Relaxed point defects in Ba2WO5 (Pnma)

Each is one defect in a periodic cell, named by the atoms that it adds and removes. Nearby atoms may have rearranged, and its site needn't be the most stable one. Unless it was free, the lattice is the bulk crystal's, which may come from another functional.

One interstitial H atom (Ba32HO80W16, charge +1), loosely relaxed in r2SCAN:
129
Lattice="-7.4218 -11.472 0 7.4218 -11.472 0 -7.4218 0 11.5331" pbc="T T T"
O -0.001 -20.105 0.011
O -0.002 -14.344 0.004
O -0.009 -11.475 0.003
O -0.013 -8.61 0.007
W 1.316 -18.642 0.774
W -6.132 -12.917 0.755
W 1.289 -12.926 0.789
W 1.289 -7.151 0.79
Ba -2.423 -18.647 0.934
Ba 4.972 -12.882 0.888
O 5.309 -10.067 0.946
O -2.071 -15.779 1.016
Ba -2.428 -12.913 0.972
O -2.082 -10.048 1.033
Ba -2.421 -7.165 0.966
O -2.08 -4.285 0.998
O -5.098 -11.508 1.333
O -5.039 -8.551 1.349
O 2.395 -17.276 1.355
O -5.037 -14.26 1.36
O 2.363 -14.297 1.377
O 2.355 -11.547 1.393
O 2.349 -8.526 1.403
O 2.358 -5.775 1.371
O 0.163 -18.653 2.242
O -7.297 -12.898 2.215
O 0.124 -7.148 2.245
O 0.134 -12.918 2.252
Ba -7.302 -10.052 2.436
Ba 0.146 -15.794 2.473
Ba 0.134 -10.043 2.482
Ba 0.132 -4.286 2.465
Ba -3.557 -15.797 3.285
Ba -3.55 -10.034 3.26
Ba 3.874 -10.049 3.273
Ba -3.552 -4.286 3.285
O -3.492 -18.631 3.5
O 3.943 -12.918 3.489
O -3.58 -12.808 3.583
O -3.569 -7.221 3.562
O -1.283 -20.024 4.428
O -1.3 -17.27 4.447
O -1.336 -14.296 4.384
O -8.71 -11.535 4.441
O -1.312 -11.547 4.429
O -1.324 -8.542 4.411
O -1.324 -5.792 4.408
O -1.289 -2.816 4.454
O -5.766 -15.775 4.713
O 1.657 -10.039 4.721
Ba 1.332 -7.186 4.75
O -5.759 -4.323 4.727
Ba -6.149 -12.951 4.786
Ba 1.344 -12.912 4.76
O -5.81 -10.068 4.756
Ba -6.127 -7.15 4.804
W -2.373 -18.664 4.993
W -2.377 -12.936 5.003
W -2.384 -7.153 5.001
W -2.377 -1.435 4.995
O -3.685 -20.081 5.737
O 3.722 -11.477 5.737
O -3.706 -2.868 5.749
O -3.716 -17.208 5.755
O -3.703 -14.327 5.757
O -3.699 -8.67 5.81
O -3.692 -5.751 5.777
O -3.661 -11.393 5.873
W -5.003 -10.058 6.431
W -4.992 -21.515 6.514
W -5.036 -15.813 6.51
W -5.024 -4.296 6.528
Ba -1.295 -15.796 6.739
Ba -8.7 -10.046 6.74
Ba -1.18 -10.032 6.663
O -1.641 -18.646 6.797
Ba -8.728 -15.768 6.751
O -9.066 -12.902 6.802
O -1.651 -12.912 6.786
O -1.648 -7.205 6.784
O -6.069 -20.134 7.074
O -6.123 -17.173 7.071
O -6.105 -14.424 7.08
O -6.036 -11.422 7.12
O 1.338 -11.412 7.08
O -6.024 -8.692 7.136
O -6.094 -5.675 7.102
O -6.109 -2.923 7.076
O -3.909 -15.789 8.004
O -11.281 -10.042 7.993
O -3.892 -4.281 8.01
Ba -3.858 -18.653 8.239
Ba -3.903 -13.012 8.22
Ba -11.285 -12.907 8.24
O -3.916 -9.964 8.223
Ba -3.866 -7.161 8.255
H -3.197 -10.422 8.736
Ba -7.558 -18.625 9.042
Ba -0.145 -12.907 9.033
Ba -7.561 -12.901 9.066
Ba -7.559 -7.185 9.06
O -7.584 -15.77 9.287
O -7.618 -10.044 9.289
O -0.106 -9.997 9.263
O -7.589 -4.313 9.27
O -2.393 -11.313 9.962
O -2.321 -8.609 10.145
O -9.812 -17.136 10.176
O -9.803 -14.389 10.186
O -2.373 -14.389 10.157
O -9.826 -11.419 10.202
O -9.827 -8.663 10.201
O -9.814 -5.676 10.173
O -5.36 -18.652 10.514
O -12.785 -12.897 10.507
O -5.343 -12.912 10.541
O -5.356 -7.168 10.543
Ba -5.013 -15.784 10.585
Ba -12.418 -10.038 10.56
Ba -5.013 -4.298 10.569
Ba -5.117 -10.029 10.667
W -1.273 -10.006 10.721
W -8.734 -4.306 10.745
W -8.734 -15.769 10.758
W -8.755 -10.04 10.772
O -7.421 -17.219 11.531
O -0.068 -11.496 11.477
O -7.436 -5.735 11.526
O -7.409 -2.881 11.516

One interstitial H atom (Ba32HO80W16, charge -1), relaxed in r2SCAN:
129
Lattice="-7.4218 -11.472 0 7.4218 -11.472 0 -7.4218 0 11.5331" pbc="T T T"
O 0.104 -22.68 0.026
O 0.011 -17.163 0.002
O 0.012 -14.384 0.001
O 0.104 -8.865 0.026
H 0.181 -4.3 0.122
W 1.291 -18.631 0.776
W -6.152 -12.862 0.776
W 1.291 -12.916 0.777
W 1.27 -7.213 0.776
Ba -2.459 -18.646 0.92
Ba -2.458 -12.899 0.921
Ba 4.961 -12.886 0.939
Ba -2.463 -7.188 0.938
O -2.106 -15.772 1.01
O -2.082 -10.075 1.004
O 5.341 -9.998 1.004
O -2.013 -4.301 1.028
O -5.169 -14.31 1.335
O 2.254 -5.765 1.334
O 2.389 -17.254 1.355
O 2.389 -14.292 1.356
O -5.003 -11.498 1.362
O 2.356 -11.539 1.369
O 2.42 -8.577 1.36
O -5.065 -8.535 1.368
O 0.169 -18.586 2.271
O 0.169 -12.962 2.271
O -7.234 -12.767 2.304
O 0.19 -7.308 2.305
Ba 0.135 -15.773 2.479
Ba 0.144 -10.069 2.487
Ba -7.277 -10.004 2.486
Ba 0.131 -4.302 2.544
Ba -3.553 -15.773 3.29
Ba -3.555 -10.056 3.277
Ba 3.867 -10.017 3.277
Ba -3.556 -4.301 3.284
O -3.502 -18.606 3.513
O -3.502 -12.938 3.514
O 3.901 -12.896 3.526
O -3.521 -7.176 3.526
O -1.305 -20.002 4.444
O -1.305 -11.544 4.444
O -1.31 -5.803 4.436
O -1.31 -2.799 4.437
O -1.301 -17.247 4.471
O -1.303 -14.3 4.471
O -8.737 -11.514 4.459
O -1.317 -8.561 4.458
O -5.759 -15.771 4.727
O -5.756 -10.033 4.731
O 1.666 -10.04 4.732
O -5.759 -4.3 4.725
Ba -6.103 -12.893 4.786
Ba 1.316 -12.906 4.793
Ba -6.105 -7.167 4.794
Ba 1.319 -7.18 4.787
W -2.384 -18.628 5.012
W -2.385 -12.918 5.012
W -2.391 -7.181 5.01
W -2.39 -1.421 5.01
O -3.702 -20.069 5.753
O -3.706 -17.204 5.774
O -3.707 -14.339 5.775
O -11.124 -11.471 5.778
O -3.702 -11.476 5.754
O -3.703 -8.601 5.778
O -3.708 -5.733 5.766
O -3.709 -2.866 5.766
W -5.016 -21.499 6.53
W -5.028 -15.772 6.532
W -5.017 -10.046 6.529
W -5.021 -4.3 6.525
Ba -8.732 -15.773 6.743
O -1.649 -18.638 6.814
Ba -1.298 -15.773 6.792
O -9.069 -12.912 6.808
O -1.649 -12.907 6.814
Ba -8.723 -10.036 6.751
Ba -1.301 -10.038 6.751
O -1.648 -7.163 6.808
O -6.093 -20.122 7.086
O -6.106 -17.148 7.091
O -6.106 -14.396 7.091
O -6.094 -11.423 7.086
O 1.328 -11.402 7.099
O -6.095 -8.671 7.098
O -6.107 -5.673 7.091
O -6.107 -2.927 7.091
O -3.901 -15.773 8.014
O -3.883 -10.056 8.012
O -11.305 -10.017 8.012
O -3.891 -4.3 8.011
Ba -3.848 -18.628 8.261
Ba -11.274 -12.892 8.256
Ba -3.849 -12.917 8.261
Ba -3.852 -7.181 8.256
Ba -0.112 -12.869 9.044
Ba -7.534 -7.204 9.045
Ba -7.55 -18.631 9.056
Ba -7.551 -12.916 9.056
O -7.586 -15.774 9.259
O -7.567 -10.115 9.261
O -0.145 -9.96 9.26
O -7.467 -4.301 9.376
O -9.787 -17.146 10.174
O -9.786 -14.398 10.174
O -2.363 -14.387 10.157
O -9.789 -11.429 10.165
O -2.314 -11.408 10.172
O -9.735 -8.665 10.172
O -2.366 -8.644 10.164
O -9.784 -5.687 10.158
O -5.324 -18.614 10.526
O -5.323 -12.931 10.527
O -12.723 -12.847 10.531
O -5.302 -7.227 10.531
Ba -4.95 -15.773 10.594
Ba -12.376 -10.034 10.606
Ba -4.954 -10.04 10.606
Ba -4.902 -4.301 10.579
W -8.695 -15.773 10.762
W -8.688 -10.055 10.759
W -1.266 -10.019 10.758
W -8.706 -4.3 10.767
O -7.452 -19.942 11.529
O -7.453 -11.604 11.53
O -7.598 -6.259 11.477
O -7.599 -2.342 11.475
